Relaxed surfaces of Zr2Ga5Zn (I-4m2)

Miller indices refer to the conventional cell with roughly a = 4.0 Å, c = 17.0 Å. A slab's termination, or an adsorbate's site, needn't be the most stable one. Unless it was free, the lattice is the bulk crystal's, which may come from another functional.

A (001) slab (10 Ga, 2 Zn and 4 Zr atoms), relaxed in r2SCAN with the first 8 atoms held:
16
Lattice="3.9591 0 0 0 3.9591 0 0 0 30.3243" pbc="T T F"
Zr 1.98 1.98 11.817
Ga 0 0 12.148
Zn 1.98 0 14.158
Ga 0 1.98 14.158
Ga 1.98 1.98 16.167
Zr 0 0 16.498
Ga 1.98 0 18.498
Ga 0 1.98 18.484
Ga 0 0 7.568
Zr 1.98 1.98 7.882
Ga 1.98 0 9.813
Ga 0 1.98 9.82
Zr 0 0 20.481
Ga 1.98 1.98 20.765
Zn 0 1.98 22.721
Ga 1.98 0 22.792

A (114) slab (25 Ga, 5 Zn and 10 Zr atoms), relaxed in r2SCAN:
40
Lattice="5.599 0 0 2.7995 10.318 0 0 0 24.595" pbc="T T F"
Ga 7.047 9.531 7.342
Ga 4.173 9.551 7.327
Ga 2.828 7.076 7.355
Zr 5.6 1.735 7.684
Ga 2.81 2.395 7.746
Ga 1.291 4.51 7.728
Zn 4.244 4.534 7.713
Zr 5.611 7.121 7.777
Zr 2.793 0.236 9.733
Ga 4.164 8.107 9.868
Ga 7.037 8.105 9.861
Ga 5.596 0.428 10.045
Zn 1.378 2.914 10.045
Ga 4.26 2.897 10.042
Ga 5.59 5.454 9.987
Zr 2.791 5.616 10.075
Zr 2.792 8.953 12.164
Ga 1.42 1.361 12.297
Zn 4.173 1.361 12.297
Ga 2.795 3.784 12.28
Ga 4.189 6.515 12.296
Ga 6.988 6.526 12.299
Ga 5.594 9.256 12.315
Zr 5.592 4.087 12.431
Ga 5.596 2.294 14.55
Zr 5.59 7.424 14.52
Ga 2.79 7.586 14.608
Zn 4.178 10.127 14.55
Ga 7.059 10.144 14.553
Ga 1.365 4.933 14.727
Ga 4.238 4.935 14.734
Zr 2.793 2.487 14.862
Ga 2.81 0.327 16.849
Zr 2.812 5.92 16.818
Zr 5.6 0.987 16.911
Ga 4.091 8.53 16.867
Zn 7.043 8.506 16.882
Ga 5.627 5.964 17.24
Ga 1.373 3.49 17.268
Ga 4.247 3.509 17.253

A (116) slab (60 Ga, 12 Zn and 24 Zr atoms), relaxed in r2SCAN:
96
Lattice="5.599 0 0 0 24.137 0 0 0 27.0625" pbc="T T F"
Ga 4.259 10.906 7.52
Zn 1.304 10.858 7.568
Ga 5.596 13.311 7.753
Ga 0.007 1.092 7.982
Zr 2.792 13.145 8.183
Ga 1.413 15.624 8.242
Zr 2.805 0.954 8.257
Ga 1.371 3.405 8.273
Ga 4.243 3.394 8.308
Ga 4.197 15.603 8.262
Zr 0.024 5.767 9.094
Zr 0.016 17.887 9.076
Ga 2.823 18.329 9.129
Ga 2.835 6.252 9.156
Zn 4.267 8.364 9.618
Ga 1.291 8.315 9.676
Ga 1.289 20.427 9.698
Zn 4.275 20.444 9.69
Ga 2.815 22.678 9.669
Ga 2.798 10.775 9.861
Zr 5.593 11.018 10.125
Zr 0.009 23.084 10.077
Ga 1.379 1.436 10.488
Ga 4.23 1.433 10.48
Ga 1.357 13.514 10.459
Ga 4.224 13.527 10.454
Zr 2.801 3.862 10.846
Zr 2.781 15.917 10.88
Ga 0.006 3.933 11.082
Ga 5.587 16.053 11.083
Zn 1.395 6.417 11.629
Ga 4.256 6.397 11.608
Zn 1.394 18.494 11.613
Ga 4.237 18.47 11.597
Ga 5.589 8.904 12.033
Ga 5.597 21.039 12.077
Zr 2.792 9.08 12.155
Zr 2.796 21.124 12.197
Ga 1.424 23.55 12.444
Ga 4.168 23.555 12.445
Ga 1.403 11.494 12.484
Ga 4.174 11.499 12.49
Zr 5.59 1.817 12.879
Zr 5.586 13.896 12.86
Ga 2.796 2.128 13.117
Ga 2.794 14.188 13.128
Ga 1.374 4.47 13.534
Zn 4.201 4.469 13.531
Ga 1.374 16.529 13.528
Zn 4.201 16.53 13.532
Ga 2.794 6.811 13.935
Ga 2.796 18.871 13.945
Zr 5.586 7.103 14.202
Zr 5.59 19.182 14.184
Ga 1.403 9.505 14.578
Ga 4.174 9.5 14.572
Ga 1.424 21.586 14.619
Ga 4.168 21.581 14.618
Zr 2.792 11.919 14.907
Zr 2.796 24.012 14.866
Ga 5.589 12.095 15.03
Ga 5.597 24.097 14.985
Zn 1.394 2.505 15.449
Zn 1.395 14.582 15.434
Ga 4.237 2.53 15.466
Ga 4.256 14.602 15.454
Ga 5.587 4.946 15.98
Ga 0.006 17.066 15.98
Zr 2.781 5.082 16.183
Zr 2.801 17.137 16.217
Ga 1.357 7.485 16.603
Ga 4.224 7.472 16.608
Ga 1.379 19.563 16.574
Ga 4.23 19.566 16.583
Zr 5.593 9.981 16.938
Zr 0.009 22.052 16.986
Ga 2.798 10.224 17.202
Ga 1.289 0.572 17.365
Zn 4.275 0.555 17.373
Zn 4.267 12.636 17.444
Ga 1.291 12.684 17.387
Ga 2.815 22.458 17.394
Ga 2.823 2.67 17.934
Ga 2.835 14.747 17.906
Zr 0.016 3.113 17.987
Zr 0.024 15.232 17.969
Ga 1.413 5.375 18.821
Ga 4.197 5.397 18.8
Ga 1.371 17.595 18.789
Ga 4.243 17.605 18.754
Zr 2.805 20.045 18.805
Zr 2.792 7.854 18.88
Ga 0.007 19.907 19.081
Ga 5.596 7.688 19.309
Zn 1.304 10.142 19.495
Ga 4.259 10.093 19.543

A (112) slab (40 Ga, 8 Zn and 16 Zr atoms), relaxed in r2SCAN:
64
Lattice="5.599 0 0 0 18.2154 0 0 0 25.6559" pbc="T T F"
Zn 1.415 12.777 7.916
Ga 4.163 12.764 7.96
Ga 0.037 10.469 8.098
Zr 2.795 1.29 8.329
Ga 5.591 1.95 8.274
Zr 2.831 10.263 8.324
Ga 4.231 7.833 8.51
Ga 1.419 7.828 8.556
Ga 1.392 17.064 8.657
Ga 4.135 17.051 8.678
Ga 2.748 14.784 9.069
Ga 2.831 5.515 9.208
Zr 0.021 5.576 9.55
Zr 5.556 14.727 9.551
Ga 1.48 3.028 10.134
Zn 4.163 3.018 10.169
Ga 1.395 11.813 10.374
Zn 4.244 11.849 10.386
Zr 5.574 0.246 10.763
Zr 0.016 9.275 10.82
Ga 2.821 9.471 10.927
Ga 2.776 0.533 10.957
Ga 1.433 6.98 11.43
Ga 4.194 6.989 11.434
Ga 1.399 16.125 11.45
Ga 4.152 16.136 11.468
Ga 0.005 4.382 12.09
Ga 5.569 13.483 12.112
Zr 2.765 13.757 12.144
Zr 2.803 4.682 12.202
Zn 1.37 2.01 12.753
Ga 4.249 2.002 12.77
Zn 1.37 11.043 12.903
Ga 4.249 11.05 12.886
Zr 2.803 8.37 13.454
Zr 2.765 17.511 13.512
Ga 5.569 17.784 13.544
Ga 0.005 8.671 13.566
Ga 1.433 6.073 14.226
Ga 4.194 6.063 14.221
Ga 1.399 15.143 14.206
Ga 4.152 15.132 14.188
Ga 2.821 3.581 14.729
Ga 2.776 12.52 14.698
Zr 0.016 3.777 14.836
Zr 5.574 12.806 14.893
Ga 1.395 1.24 15.282
Zn 4.244 1.203 15.27
Ga 1.48 10.024 15.521
Zn 4.163 10.035 15.487
Zr 0.021 7.476 16.106
Zr 5.556 16.54 16.105
Ga 2.831 7.538 16.448
Ga 2.748 16.484 16.587
Ga 1.392 14.204 16.999
Ga 4.135 14.216 16.978
Ga 1.419 5.224 17.1
Ga 4.231 5.219 17.146
Zr 2.831 2.789 17.332
Zr 2.795 11.762 17.327
Ga 5.591 11.103 17.382
Ga 0.037 2.584 17.558
Zn 1.415 0.275 17.74
Ga 4.163 0.288 17.696
